Relaxed point defects in K4SbBi3O12 (P-1)

Each is one defect in a periodic cell, named by the atoms that it adds and removes. Nearby atoms may have rearranged, and its site needn't be the most stable one. Unless it was free, the lattice is the bulk crystal's, which may come from another functional.

One interstitial O atom (Bi12K16O49Sb4, charge -1, atomic moments summing to 0.8 μB), loosely relaxed in r2SCAN:
81
Lattice="7.0831 -1.4655 -8.5881 7.0865 -8.7188 0.0064 -10.7042 -8.7322 -0.0121" pbc="T T T"
O 0.766 -13.51 -8.48
O 9.652 -13.494 -8.485
O 6.002 -9.199 -8.524
Sb 2.421 -17.996 -7.974
Bi -1.255 -13.614 -7.877
Bi 7.634 -13.611 -7.851
Sb 4.105 -9.302 -7.896
K 5.319 -4.677 -7.753
K 3.479 -13.443 -7.686
K -0.139 -9.062 -7.668
O 2.21 -16.04 -7.648
O -1.569 -11.521 -7.627
O 7.265 -11.538 -7.567
K 8.869 -9.219 -7.55
O 3.955 -7.322 -7.624
O 2.322 -9.936 -7.155
O 11.396 -9.896 -7.17
O 5.819 -14.46 -7.092
O 7.643 -5.683 -7.054
O -4.007 -9.529 -6.104
O 4.613 -9.501 -5.987
O -0.667 -13.928 -5.875
O 1.118 -5.371 -5.879
O 9.213 -11.171 -5.498
O 5.061 -3.678 -5.376
K 1.673 -14.939 -5.294
O 2.996 -12.374 -5.339
O 8.373 -8.101 -5.254
K 3.544 -6.156 -5.273
K -1.831 -10.623 -5.167
Bi -5.766 -10.299 -5.188
O -0.578 -8.142 -5.215
K 6.806 -10.478 -5.138
Bi 2.821 -10.281 -5.116
Bi -0.725 -6.046 -5.075
Bi 8.23 -6.012 -5.045
O -2.748 -6.108 -4.487
O 0.845 -10.489 -4.383
O 6.228 -6.134 -4.375
O 2.892 -1.944 -4.415
O 0.889 -17.191 -4.157
O 6.119 -12.815 -4.221
O -2.684 -12.842 -4.123
O 2.555 -8.394 -4.129
Bi -4.707 -12.917 -3.55
Bi 4.116 -12.898 -3.583
Bi -1.17 -17.308 -3.482
O -4.705 -10.812 -3.382
O 3.99 -10.797 -3.378
Bi 0.552 -8.59 -3.437
K -3.53 -8.315 -3.398
K 5.337 -8.344 -3.385
K 1.67 -4.031 -3.36
O -1.319 -15.217 -3.306
K -0.049 -12.722 -3.32
O 0.335 -6.505 -3.254
O 2.304 -13.691 -2.778
O 4.119 -4.896 -2.769
O 7.662 -9.363 -2.633
O -1.279 -9.313 -2.581
O -2.416 -4.491 -1.566
O -4.221 -13.187 -1.518
O -7.805 -9 -1.424
O 1.027 -8.95 -1.397
K -1.868 -14.151 -0.974
O -0.574 -11.552 -0.997
K -5.354 -9.838 -1.005
K 3.524 -9.781 -0.956
O -3.97 -7.375 -0.993
O 4.974 -7.35 -1.022
O 1.247 -2.857 -1.008
K -0.059 -5.509 -0.854
Bi -4.24 -5.272 -0.762
Sb -0.768 -9.587 -0.678
Bi 4.656 -5.264 -0.75
Sb 1.102 -0.874 -0.747
O -6.265 -5.367 -0.192
O -2.81 -16.427 -0.092
O 2.649 -5.401 -0.114
O -0.785 -0.954 -0.096
O -2.666 -9.699 -0.037

One interstitial Bi atom (Bi13K16O48Sb4, charge +5), loosely relaxed in r2SCAN:
81
Lattice="7.0831 -1.4655 -8.5881 7.0865 -8.7188 0.0064 -10.7042 -8.7322 -0.0121" pbc="T T T"
O 9.759 -13.551 -8.524
O 6.14 -9.231 -8.496
O 4.347 -17.665 -8.368
O 0.78 -13.475 -8.403
Bi 7.743 -13.626 -8.033
Sb 2.351 -18.028 -7.89
Sb 4.252 -9.337 -7.854
Bi -1.259 -13.561 -7.835
K 0.199 -9.207 -7.775
K 5.393 -4.679 -7.771
K 3.421 -13.219 -7.708
O 7.374 -11.609 -7.608
O -1.513 -11.438 -7.627
K 8.876 -9.112 -7.615
O 4.079 -7.358 -7.595
O 2.452 -16.009 -7.451
O 5.637 -14.758 -7.171
O 2.498 -10.075 -7.155
O 7.672 -5.71 -7.07
O 11.424 -9.934 -7.009
Bi 4.386 -16.405 -6.544
O -3.927 -9.382 -6.003
O 1.029 -5.302 -5.998
O 4.746 -9.589 -5.937
O -0.744 -13.761 -5.833
O -0.88 -8.164 -5.502
O 4.947 -3.68 -5.366
O 2.968 -12.432 -5.265
K 3.528 -6.161 -5.322
K 1.447 -14.881 -5.159
K 7.041 -10.572 -5.177
O 8.384 -8.125 -5.241
K -1.811 -10.83 -5.087
Bi 2.91 -10.297 -5.13
Bi -0.685 -6.019 -5.103
Bi 8.229 -6.034 -5.057
Bi 4.659 -1.664 -4.979
O 4.258 -15.082 -4.835
O 0.852 -10.461 -4.548
O 6.209 -6.144 -4.449
O 5.983 -12.894 -4.265
O 2.673 -1.807 -4.349
O 0.858 -17.219 -4.156
O 2.556 -8.386 -4.203
O -2.683 -12.943 -3.968
Bi -4.717 -12.978 -3.563
Bi -1.191 -17.31 -3.504
Bi 4.023 -12.855 -3.513
O -1.164 -15.24 -3.429
K 0.082 -12.696 -3.375
O -4.777 -10.869 -3.38
Bi 0.64 -8.713 -3.423
K 5.303 -8.316 -3.352
O 0.299 -6.639 -3.39
O 3.919 -10.793 -3.305
K 1.701 -4.023 -3.307
K -3.59 -8.396 -3.215
O 2.358 -13.87 -2.751
O 4.112 -4.914 -2.786
O -1.208 -9.318 -2.637
O 7.668 -9.147 -2.542
O -2.352 -4.559 -1.605
O -4.248 -13.199 -1.482
O -7.764 -8.903 -1.469
O 1.115 -9.004 -1.423
K -1.801 -14.051 -1.271
O -0.538 -11.566 -1.063
K -5.33 -9.856 -1.012
O 1.305 -2.798 -1.004
K 3.571 -9.792 -0.904
O -3.924 -7.427 -0.903
K -0.012 -5.541 -0.896
O 4.961 -7.235 -0.847
Bi 4.619 -5.143 -0.778
Sb -9.489 -9.579 -0.75
Sb -0.69 -9.587 -0.704
Bi -4.136 -5.362 -0.715
O -6.216 -5.392 -0.195
O -2.562 -9.691 -0.11
O 2.681 -5.352 -0.079
O -0.663 -0.843 -0.064

One interstitial Sb atom (Bi12K16O48Sb5, charge +5), loosely relaxed in r2SCAN:
81
Lattice="7.0831 -1.4655 -8.5881 7.0865 -8.7188 0.0064 -10.7042 -8.7322 -0.0121" pbc="T T T"
O 6.449 -2.267 -8.581
O 9.774 -13.537 -8.529
O 6.148 -9.228 -8.457
O 0.773 -13.485 -8.399
O 4.4 -17.603 -8.232
Bi 7.767 -13.628 -8.038
Sb 2.399 -17.973 -7.833
Bi -1.266 -13.588 -7.833
Sb 4.25 -9.312 -7.834
K 0.154 -9.163 -7.764
K 5.398 -4.669 -7.762
K 3.424 -13.252 -7.696
O 7.383 -11.621 -7.573
O -1.497 -11.468 -7.617
K 8.877 -9.109 -7.579
O 4.096 -7.328 -7.605
O 2.563 -15.96 -7.407
O 5.536 -14.915 -7.2
O 2.475 -9.994 -7.137
O 7.663 -5.744 -7.081
O 11.451 -9.862 -6.977
Sb 4.344 -16.409 -6.532
O 0.969 -5.394 -6.021
O 4.733 -9.549 -5.913
O -3.882 -9.265 -5.95
O -0.757 -13.794 -5.832
O -1.064 -8.219 -5.55
O 4.907 -3.651 -5.369
O 2.944 -12.398 -5.273
K 3.496 -6.162 -5.326
K 1.445 -14.887 -5.164
K 7.003 -10.579 -5.151
O 8.335 -8.13 -5.212
Bi -0.771 -6.098 -5.152
K -1.82 -10.809 -5.097
Bi 2.895 -10.266 -5.122
Bi 8.203 -6.035 -5.055
O 4.167 -15.145 -4.95
Bi 4.621 -1.638 -4.954
O 0.84 -10.445 -4.523
O 6.173 -6.123 -4.474
O 5.938 -12.951 -4.334
O 2.636 -1.798 -4.333
O 0.818 -17.201 -4.122
O 2.551 -8.376 -4.146
O -2.713 -12.926 -4.001
Bi -4.741 -12.959 -3.579
Bi -1.229 -17.3 -3.479
Bi 4.008 -12.839 -3.531
O -1.216 -15.233 -3.41
K 0.047 -12.704 -3.363
O -4.813 -10.855 -3.366
Bi 0.639 -8.723 -3.368
O 0.222 -6.672 -3.422
O 3.926 -10.781 -3.308
K 5.297 -8.284 -3.341
K 1.658 -4.047 -3.328
K -3.582 -8.399 -3.233
O 2.359 -13.863 -2.764
O 4.092 -4.914 -2.796
O -1.21 -9.324 -2.586
O 7.64 -9.144 -2.501
O -2.349 -4.539 -1.627
O -4.263 -13.182 -1.504
O 1.116 -9.012 -1.373
O -7.781 -8.897 -1.45
K -1.834 -14.062 -1.242
O -0.558 -11.567 -1.026
K -5.331 -9.832 -0.975
O 1.289 -2.812 -0.999
K 3.611 -9.764 -0.889
O -3.888 -7.417 -0.909
K -0.026 -5.555 -0.909
O 5.019 -7.208 -0.81
Bi 4.614 -5.135 -0.792
Sb -9.486 -9.599 -0.724
Sb -0.702 -9.588 -0.653
Bi -4.121 -5.354 -0.731
O -6.203 -5.381 -0.227
O 2.676 -5.368 -0.098
O -2.568 -9.684 -0.045

One interstitial Sb atom (Bi12K16O48Sb5, charge +3), loosely relaxed in r2SCAN:
81
Lattice="7.0831 -1.4655 -8.5881 7.0865 -8.7188 0.0064 -10.7042 -8.7322 -0.0121" pbc="T T T"
O 9.687 -13.538 -8.554
O 6.088 -9.195 -8.51
O 0.796 -13.488 -8.322
Sb 2.377 -18.066 -7.98
Bi 7.667 -13.616 -7.974
Bi -1.274 -13.559 -7.832
Sb 4.205 -9.32 -7.847
K 0.095 -9.188 -7.768
K 5.319 -4.701 -7.754
K 3.508 -13.256 -7.715
O -1.547 -11.453 -7.656
O 7.374 -11.553 -7.636
K 8.873 -9.111 -7.644
O 4.018 -7.34 -7.59
O 2.475 -16.04 -7.548
O 5.82 -14.599 -7.091
O 2.437 -10.029 -7.144
O 11.415 -9.914 -7.089
O 7.637 -5.681 -7.049
Sb 4.4 -16.36 -6.478
O -3.977 -9.386 -6.045
O 4.711 -9.594 -5.936
O 1.138 -5.188 -5.937
O -0.777 -13.751 -5.813
O 4.975 -3.653 -5.356
K 1.448 -14.849 -5.272
O 2.941 -12.435 -5.308
O -0.719 -8.082 -5.327
O 8.379 -8.104 -5.275
K 3.543 -6.178 -5.262
K 7.038 -10.561 -5.213
K -1.826 -10.798 -5.118
Bi 2.861 -10.302 -5.119
Bi -0.578 -5.953 -5.057
Bi 4.749 -1.589 -5.067
Bi 8.196 -6.019 -5.038
O 4.297 -15.047 -4.881
O 0.83 -10.485 -4.499
O 2.74 -1.781 -4.466
O 6.194 -6.13 -4.378
O 0.853 -17.157 -4.194
O 5.987 -12.841 -4.246
O 2.534 -8.401 -4.198
O -2.704 -12.908 -3.977
Bi 4.004 -12.917 -3.565
Bi -1.188 -17.34 -3.542
Bi -4.737 -12.924 -3.534
Bi 0.556 -8.647 -3.489
O -1.244 -15.26 -3.389
O -4.776 -10.808 -3.389
K 5.31 -8.365 -3.357
K 0.031 -12.711 -3.327
O 3.888 -10.849 -3.322
O 0.384 -6.531 -3.31
K 1.758 -3.931 -3.321
K -3.626 -8.325 -3.225
O 2.323 -13.905 -2.788
O 7.675 -9.304 -2.653
O 4.117 -4.866 -2.715
O -1.268 -9.294 -2.63
O -2.404 -4.595 -1.624
O -4.237 -13.117 -1.469
O -7.788 -8.974 -1.516
O 1.056 -8.954 -1.472
K -1.84 -14.109 -1.186
O -0.586 -11.545 -1.042
K -5.349 -9.877 -0.984
O 1.282 -2.83 -1.001
K 3.498 -9.793 -0.949
O -3.972 -7.419 -0.896
O 4.945 -7.255 -0.92
K -0.027 -5.493 -0.88
Sb 1.144 -0.854 -0.778
Sb -0.718 -9.563 -0.717
Bi -4.2 -5.346 -0.726
Bi 4.671 -5.162 -0.702
O -6.254 -5.388 -0.2
O -2.592 -9.671 -0.086
O -0.765 -0.948 -0.124
O -2.816 -16.398 -0.04
O 2.694 -5.345 -0.045

One interstitial Sb atom (Bi12K16O48Sb5, charge +4, atomic moments summing to 0.8 μB), loosely relaxed in r2SCAN:
81
Lattice="7.0831 -1.4655 -8.5881 7.0865 -8.7188 0.0064 -10.7042 -8.7322 -0.0121" pbc="T T T"
O 9.765 -13.538 -8.539
O 6.138 -9.221 -8.478
O 0.781 -13.468 -8.387
O 4.367 -17.64 -8.264
Bi 7.757 -13.638 -8.026
Sb 2.375 -18 -7.868
Bi -1.26 -13.58 -7.832
Sb 4.25 -9.311 -7.835
K 5.376 -4.682 -7.755
K 3.448 -13.253 -7.668
K 0.147 -9.149 -7.741
O 7.376 -11.607 -7.577
O -1.504 -11.46 -7.612
K 8.862 -9.117 -7.595
O 4.084 -7.331 -7.596
O 2.516 -15.985 -7.445
O 5.537 -14.945 -7.223
O 2.473 -9.982 -7.143
O 7.66 -5.719 -7.072
O 11.43 -9.888 -7.004
Sb 4.334 -16.409 -6.54
O -3.931 -9.291 -5.974
O 1.003 -5.387 -6.02
O 4.741 -9.56 -5.921
O -0.758 -13.782 -5.826
O -1.113 -8.244 -5.538
O 4.931 -3.651 -5.356
O 2.912 -12.384 -5.268
K 3.5 -6.171 -5.316
K 1.445 -14.867 -5.169
K 7.013 -10.582 -5.16
O 8.358 -8.124 -5.223
K -1.826 -10.805 -5.087
Bi 2.89 -10.26 -5.122
Bi -0.758 -6.085 -5.136
Bi 8.204 -6.029 -5.05
O 4.13 -15.138 -4.987
Bi 4.666 -1.621 -4.972
O 0.833 -10.436 -4.535
O 6.183 -6.127 -4.445
O 5.93 -12.912 -4.331
O 2.675 -1.792 -4.341
O 0.837 -17.186 -4.123
O 2.567 -8.382 -4.145
O -2.707 -12.924 -3.993
Bi -4.737 -12.953 -3.56
Bi -1.209 -17.304 -3.486
Bi 4.01 -12.834 -3.533
O -1.21 -15.234 -3.409
K 0.062 -12.681 -3.352
O -4.791 -10.844 -3.362
Bi 0.633 -8.717 -3.363
K 5.298 -8.307 -3.35
O 0.226 -6.67 -3.378
O 3.919 -10.775 -3.307
K 1.68 -4.04 -3.335
K -3.556 -8.378 -3.238
O 2.358 -13.866 -2.769
O 4.105 -4.905 -2.761
O -1.221 -9.357 -2.575
O 7.656 -9.147 -2.513
O -2.357 -4.537 -1.61
O -4.244 -13.163 -1.489
O 1.11 -9.027 -1.367
O -7.774 -8.892 -1.447
K -1.817 -14.068 -1.241
O -0.573 -11.574 -1.02
K -5.314 -9.823 -0.971
O 1.304 -2.8 -1.003
K 3.583 -9.782 -0.904
O -3.878 -7.418 -0.914
K -0.03 -5.541 -0.907
O 5.004 -7.228 -0.847
Bi 4.641 -5.139 -0.752
Sb -9.487 -9.584 -0.724
Sb -0.707 -9.596 -0.652
Bi -4.127 -5.352 -0.733
O -6.199 -5.397 -0.245
O 2.69 -5.362 -0.066
O -2.571 -9.688 -0.028
O -0.649 -0.833 -0.018

O in place of one K atom (Bi12K15O49Sb4, charge +1), loosely relaxed in r2SCAN:
80
Lattice="7.0831 -1.4655 -8.5881 7.0865 -8.7188 0.0064 -10.7042 -8.7322 -0.0121" pbc="T T T"
O 6.136 -9.289 -8.567
O 0.774 -13.429 -8.5
O 2.633 -4.948 -8.235
Sb 2.352 -17.986 -7.994
Bi -1.228 -13.399 -7.976
Sb 4.225 -9.399 -7.948
K 8.863 -9.15 -7.854
Bi 7.681 -13.694 -7.795
O -1.577 -11.369 -7.679
O 4.123 -7.44 -7.671
O 2.052 -16.053 -7.573
K 3.547 -13.449 -7.61
O 7.439 -11.586 -7.626
K -0.084 -9.052 -7.561
O 2.401 -9.985 -7.253
O 11.298 -9.963 -7.213
O 5.869 -14.502 -7.045
O 7.277 -5.099 -6.71
O 5.874 -4.801 -6.644
O -4.14 -9.569 -6.108
O -0.861 -13.931 -5.999
O 4.692 -9.675 -6.022
O 1.094 -5.238 -5.745
O 5.582 -3.827 -5.607
K 3.596 -6.13 -5.518
O 8.489 -8.098 -5.358
O 2.884 -12.395 -5.326
K 7.025 -10.575 -5.263
Bi 4.769 -1.556 -5.251
K 1.584 -14.868 -5.224
Bi 2.808 -10.283 -5.198
O -0.663 -8.085 -5.165
K -1.918 -10.652 -5.142
Bi -0.748 -5.993 -4.988
Bi 8.239 -6.064 -4.908
O 0.797 -10.427 -4.565
O 4.292 -14.781 -4.498
O 2.804 -1.886 -4.525
O 2.52 -8.343 -4.309
O 0.873 -17.213 -4.208
O 6.059 -12.755 -4.173
O 6.287 -6.259 -4.176
O -2.623 -12.933 -3.889
Bi -1.132 -17.41 -3.563
Bi 4.033 -12.871 -3.576
O -4.937 -10.966 -3.539
Bi 0.569 -8.586 -3.479
K -3.447 -8.322 -3.469
Bi -4.659 -13.039 -3.42
O 3.848 -10.78 -3.392
O -1.193 -15.312 -3.337
K 0.047 -12.601 -3.322
K 5.17 -8.452 -3.341
K 1.64 -4.074 -3.287
O 0.27 -6.512 -3.146
O 4.117 -4.884 -2.76
O 2.279 -13.738 -2.723
O 7.684 -9.28 -2.748
O -1.217 -9.425 -2.616
O -2.489 -4.345 -1.565
O 1.14 -9.098 -1.505
O -7.817 -8.994 -1.521
O -4.244 -13.197 -1.399
K -5.275 -9.78 -1.08
O -3.843 -7.42 -1.052
K -1.764 -14.119 -1.008
O -0.502 -11.65 -0.964
O 4.843 -7.296 -0.994
O 1.223 -2.735 -1.041
K 3.718 -10.214 -0.809
Sb 1.052 -0.74 -0.813
Sb -0.657 -9.679 -0.725
Bi -4.169 -5.331 -0.718
K -0.333 -5.32 -0.661
Bi 4.59 -5.226 -0.688
O -0.81 -0.881 -0.187
O -2.87 -16.329 -0.113
O -2.564 -9.786 -0.091
O -6.2 -5.452 -0.134
O 2.511 -5.202 -0.113

O in place of one K atom (Bi12K15O49Sb4, charge +3), loosely relaxed in r2SCAN:
80
Lattice="7.0831 -1.4655 -8.5881 7.0865 -8.7188 0.0064 -10.7042 -8.7322 -0.0121" pbc="T T T"
O 3.984 -18.161 -8.579
O 6.266 -2.818 -8.384
O 2.584 -4.952 -8.314
Sb 4.242 -9.404 -7.968
O 5.838 -4.092 -7.952
Bi -1.209 -13.654 -7.93
Sb 2.215 -17.915 -7.753
Bi 7.577 -13.633 -7.79
K 3.459 -13.465 -7.805
O -1.483 -11.552 -7.697
K 8.783 -9.115 -7.728
O 4.191 -7.406 -7.714
O 2.12 -15.985 -7.622
O 7.379 -11.551 -7.639
K -0.126 -9.178 -7.538
O 2.397 -9.844 -7.268
O 11.24 -9.987 -7.082
O 7.636 -5.581 -7.112
O 5.78 -14.397 -6.972
O 4.719 -9.671 -6.051
O -0.656 -13.999 -5.932
O -4.24 -9.527 -5.944
O 1.088 -5.232 -5.792
O 2.927 -12.326 -5.453
K 3.649 -6.052 -5.55
O 4.941 -3.677 -5.394
K 1.672 -14.958 -5.25
O 8.389 -8.093 -5.306
K -1.918 -10.62 -5.24
K 7.052 -10.58 -5.174
Bi 2.813 -10.182 -5.235
O -0.654 -8.11 -5.202
Bi 8.233 -5.998 -5.082
Bi -0.709 -6.041 -4.984
Bi 4.66 -1.635 -5.044
O 0.842 -10.465 -4.557
O 6.25 -6.154 -4.456
O -2.776 -6.046 -4.451
O 2.659 -1.794 -4.363
O 2.525 -8.316 -4.288
O -2.699 -12.83 -4.178
O 0.8 -17.183 -4.135
O 6.152 -12.816 -3.971
Bi 4.096 -12.78 -3.82
Bi -4.713 -12.971 -3.597
Bi -1.229 -17.296 -3.542
Bi 0.56 -8.627 -3.497
K -3.499 -8.403 -3.461
O 3.93 -10.753 -3.431
K 5.242 -8.286 -3.393
O -1.346 -15.219 -3.33
K 0.025 -12.706 -3.329
O -4.906 -10.89 -3.336
K 1.786 -4.114 -3.327
O 0.298 -6.551 -3.187
O 4.153 -5.09 -2.857
O -1.233 -9.451 -2.664
O 7.627 -9.297 -2.605
O 2.661 -13.427 -2.464
O -4.218 -13.335 -1.577
O 1.086 -9.074 -1.51
O -7.836 -8.837 -1.478
O -3.893 -7.388 -1.067
O 1.276 -2.856 -1.069
O -0.553 -11.67 -0.976
K -5.395 -9.781 -1.012
K -1.914 -14.364 -0.89
K 3.459 -9.933 -0.869
O 4.899 -7.465 -0.884
Sb -0.698 -9.684 -0.773
K -0.248 -5.417 -0.822
Bi 4.632 -5.316 -0.828
Sb 1.21 -0.915 -0.795
Bi -4.352 -5.427 -0.521
O -1.829 -3.242 -0.291
O 2.609 -5.399 -0.223
O -2.605 -9.765 -0.132
O -0.984 -7.82 -0.055
O -6.347 -5.465 -0.063
O -6.322 -12.071 -0.027

O in place of one K atom (Bi12K15O49Sb4, charge -1), loosely relaxed in r2SCAN:
80
Lattice="7.0831 -1.4655 -8.5881 7.0865 -8.7188 0.0064 -10.7042 -8.7322 -0.0121" pbc="T T T"
O 5.97 -9.187 -8.571
O 4.286 -17.904 -8.543
O 0.755 -13.555 -8.391
Sb 2.399 -18.068 -7.893
Bi 7.671 -13.574 -7.877
Sb 4.066 -9.312 -7.945
Bi -1.273 -13.614 -7.841
K 5.245 -4.644 -7.77
K 3.537 -13.473 -7.651
K -0.125 -9.015 -7.674
O 3.927 -7.32 -7.653
O -1.52 -11.518 -7.615
O 7.258 -11.513 -7.55
K 8.83 -9.262 -7.581
O 2.177 -16.111 -7.522
O 11.33 -10.053 -7.163
O 2.28 -9.945 -7.191
O 5.889 -14.474 -7.104
O 7.61 -5.645 -6.974
O 4.583 -9.596 -6.079
O -4.149 -9.683 -6.007
O 1.186 -5.305 -5.899
O -0.667 -13.848 -5.825
O 2.95 -12.413 -5.364
O 8.578 -8.121 -5.265
O 4.909 -3.801 -5.295
K 1.645 -14.928 -5.239
K -1.873 -10.678 -5.155
Bi 2.815 -10.309 -5.155
O -0.578 -8.128 -5.235
K 3.53 -6.338 -5.176
Bi -0.665 -6.025 -5.087
Bi 4.728 -1.671 -5.137
Bi 8.333 -6.049 -4.991
K 6.669 -10.15 -4.823
O -2.701 -6.121 -4.521
O 0.815 -10.52 -4.431
O 2.738 -1.822 -4.426
O 6.153 -12.788 -4.277
O 0.872 -17.226 -4.188
O 5.647 -7.467 -4.17
O 2.517 -8.471 -4.119
O -2.754 -12.914 -4.011
O 6.474 -6.445 -3.793
Bi 4.138 -12.919 -3.639
Bi -1.114 -17.371 -3.462
O 4.032 -10.845 -3.475
Bi 0.528 -8.625 -3.463
K -3.569 -8.349 -3.452
Bi -4.789 -12.932 -3.443
O -4.88 -10.849 -3.359
K 1.699 -3.975 -3.395
O -1.148 -15.269 -3.291
K -0.022 -12.71 -3.274
O 0.385 -6.514 -3.28
O 2.327 -13.707 -2.819
O -1.298 -9.327 -2.605
O 7.74 -9.274 -2.592
O 4.063 -4.918 -2.645
O -2.391 -4.508 -1.614
O -4.269 -13.145 -1.409
O -7.753 -8.979 -1.42
O 1.007 -8.958 -1.415
K 3.655 -9.576 -1.307
K -1.896 -14.185 -1.003
O -0.587 -11.539 -0.987
O -3.996 -7.368 -1.038
O 5.016 -7.356 -0.95
O 1.281 -2.838 -0.994
K -5.348 -9.903 -0.94
K -0.051 -5.502 -0.87
Bi -4.224 -5.253 -0.805
Sb -0.784 -9.576 -0.685
Sb 1.132 -0.841 -0.711
Bi 4.646 -5.317 -0.639
O -6.244 -5.328 -0.222
O -2.69 -9.709 -0.091
O -0.748 -0.984 -0.07
O 2.578 -11.966 -0.002
O 2.623 -5.42 -0.012

O in place of one K atom (Bi12K15O49Sb4, charge +2, atomic moments summing to 0.9 μB), loosely relaxed in r2SCAN:
80
Lattice="7.0831 -1.4655 -8.5881 7.0865 -8.7188 0.0064 -10.7042 -8.7322 -0.0121" pbc="T T T"
O 0.752 -13.545 -8.54
O 2.548 -4.933 -8.301
O 5.754 -4.014 -8.298
Sb 4.235 -9.386 -7.954
Bi -1.242 -13.66 -7.883
Sb 2.228 -17.984 -7.807
Bi 7.563 -13.627 -7.77
K 3.444 -13.485 -7.777
O -1.573 -11.557 -7.671
K 8.792 -9.084 -7.695
O 4.182 -7.383 -7.707
O 2.13 -16.044 -7.615
O 7.355 -11.543 -7.616
K -0.194 -9.19 -7.552
O 2.384 -9.804 -7.246
O 11.239 -9.995 -7.086
O 7.679 -5.716 -7.062
O 5.767 -14.397 -6.961
O -4.202 -9.623 -6.007
O 4.711 -9.643 -6.036
O -0.641 -13.918 -5.875
O 1.083 -5.25 -5.777
K 3.679 -6.053 -5.527
O 2.934 -12.308 -5.44
O 4.965 -3.723 -5.365
K 1.65 -14.98 -5.267
O 8.433 -8.118 -5.27
K -1.916 -10.67 -5.2
K 7.074 -10.556 -5.157
Bi 2.809 -10.162 -5.214
O -0.66 -8.105 -5.187
Bi 8.264 -6.017 -5.057
Bi 4.701 -1.684 -5.068
Bi -0.721 -6.032 -4.972
O 0.846 -10.453 -4.519
O 6.285 -6.184 -4.399
O -2.785 -6.031 -4.422
O 2.702 -1.833 -4.366
O 2.512 -8.299 -4.258
O 0.843 -17.227 -4.147
O -2.665 -12.867 -4.099
O 6.155 -12.791 -3.997
Bi 4.104 -12.756 -3.804
Bi -4.695 -12.982 -3.58
Bi -1.181 -17.34 -3.527
Bi 0.541 -8.61 -3.472
K -3.513 -8.412 -3.477
O 3.92 -10.732 -3.415
K 5.275 -8.306 -3.355
O -1.272 -15.255 -3.324
K 0.04 -12.724 -3.317
O -4.839 -10.887 -3.35
K 1.807 -4.125 -3.304
O 0.261 -6.539 -3.161
O 4.166 -5.087 -2.832
O -1.249 -9.432 -2.638
O 7.664 -9.331 -2.643
O 2.676 -13.401 -2.449
O -4.225 -13.295 -1.538
O 1.061 -9.052 -1.483
O -7.835 -8.896 -1.461
O -3.901 -7.37 -1.052
O 1.315 -2.884 -1.066
O -0.562 -11.651 -0.96
K -5.393 -9.821 -1.009
K -1.924 -14.354 -0.93
O 4.878 -7.45 -0.904
K 3.413 -9.888 -0.84
K -0.238 -5.384 -0.773
Bi 4.633 -5.308 -0.798
Sb 1.165 -0.947 -0.803
Sb -0.721 -9.666 -0.746
O -1.85 -3.179 -0.701
Bi -4.362 -5.4 -0.509
O 2.624 -5.405 -0.2
O -0.889 -1.193 -0.163
O -2.625 -9.756 -0.1
O -6.363 -5.461 -0.06
O -3.069 -16.658 -0.044
O -0.995 -7.801 -0.036

O in place of one Bi atom (Bi11K16O49Sb4, charge +1, atomic moments summing to 3.4 μB), loosely relaxed in r2SCAN:
80
Lattice="7.0831 -1.4655 -8.5881 7.0865 -8.7188 0.0064 -10.7042 -8.7322 -0.0121" pbc="T T T"
O 4.308 -17.916 -8.575
O 4.491 -11.216 -8.566
O 6.037 -9.196 -8.575
O 0.841 -6.814 -8.573
O 9.757 -13.524 -8.451
O 0.745 -13.526 -8.442
Sb 2.436 -18.016 -7.868
Bi -1.26 -13.632 -7.842
Sb 4.203 -9.37 -7.823
K 0.047 -9.251 -7.838
Bi 7.785 -13.526 -7.695
O 2.222 -16.045 -7.574
K 3.275 -13.308 -7.609
O -1.537 -11.54 -7.6
K 5.378 -4.694 -7.639
O 7.312 -11.469 -7.504
K 8.827 -9.117 -7.513
O 3.989 -7.395 -7.52
O 2.437 -9.997 -7.062
O 11.354 -9.894 -7.104
O 5.579 -14.465 -7.021
O 7.683 -5.752 -7.005
O -4.097 -9.583 -5.977
O 4.783 -9.64 -5.937
O 5.37 -13.95 -5.789
O -0.692 -13.854 -5.806
O -1.474 -8.159 -5.78
O 1.055 -5.038 -5.74
O -0.346 -7.667 -5.611
K 1.596 -14.925 -5.258
K 3.5 -6.117 -5.269
O 4.881 -3.66 -5.279
O 8.367 -8.096 -5.16
O 4.434 -14.627 -5.081
O 3.005 -12.324 -5.136
K -1.85 -10.752 -5.091
Bi 4.765 -1.559 -5.097
K 7.035 -10.713 -5.029
Bi 2.932 -10.18 -5.008
Bi 8.251 -6.006 -4.967
O 2.74 -1.749 -4.453
O 0.905 -10.25 -4.362
O 6.218 -6.077 -4.418
O 0.867 -17.152 -4.099
O -2.683 -12.875 -3.978
O 2.803 -8.358 -4.003
O -0.847 -4.305 -3.628
Bi -1.16 -17.347 -3.458
Bi -4.74 -12.909 -3.508
Bi 4.118 -12.814 -3.402
O -4.775 -10.803 -3.384
K 5.451 -8.302 -3.376
K -3.473 -8.225 -3.423
K 0.06 -12.623 -3.256
Bi 0.695 -8.426 -3.264
K 1.848 -3.936 -3.348
O -1.274 -15.251 -3.247
O 4.113 -10.766 -3.25
O 2.432 -13.898 -2.745
O 4.137 -4.986 -2.72
O 7.702 -9.354 -2.597
O -1.213 -9.394 -2.539
O -4.246 -13.134 -1.467
O -7.785 -9.05 -1.448
O -2.401 -4.521 -1.432
O 1.113 -9.028 -1.292
K -5.29 -9.869 -1.022
O 1.237 -2.872 -0.97
K -1.89 -14.135 -0.941
K 3.613 -9.746 -0.873
O -3.945 -7.421 -0.908
O 5.035 -7.364 -0.949
K -0.012 -5.486 -0.912
O -0.47 -11.627 -0.829
Bi 4.68 -5.296 -0.694
Sb 1.107 -0.882 -0.696
Sb -0.714 -9.627 -0.649
Bi -4.224 -5.342 -0.625
O 2.655 -5.412 -0.109
O -0.768 -0.963 -0.024
